Relaxed point defects in TbPd2P2 (I4/mmm)

Each is one defect in a periodic cell, named by the atoms that it adds and removes. Nearby atoms may have rearranged, and its site needn't be the most stable one. Unless it was free, the lattice is the bulk crystal's, which may come from another functional.

One interstitial H atom (HP4Pd4Tb2), relaxed in r2SCAN with the lattice free:
11
Lattice="-0.1005 -0.258 9.935 2.1854 -1.707 -14.8687 4.1978 4.3152 -0.1528" pbc="T T T"
P 2.14 -1.708 -11.027
Pd 2.078 -0.076 -7.155
P 4.185 0.461 -6.205
Pd 2.136 0.396 -3
Pd 4.199 2.027 -2.301
H 2.038 -0.442 -0.879
Tb 4.15 4.22 -0.096
P 2.098 1.838 0.917
Pd 4.151 2.179 2.079
Tb 2.096 2.006 4.802
P 4.141 3.841 5.888
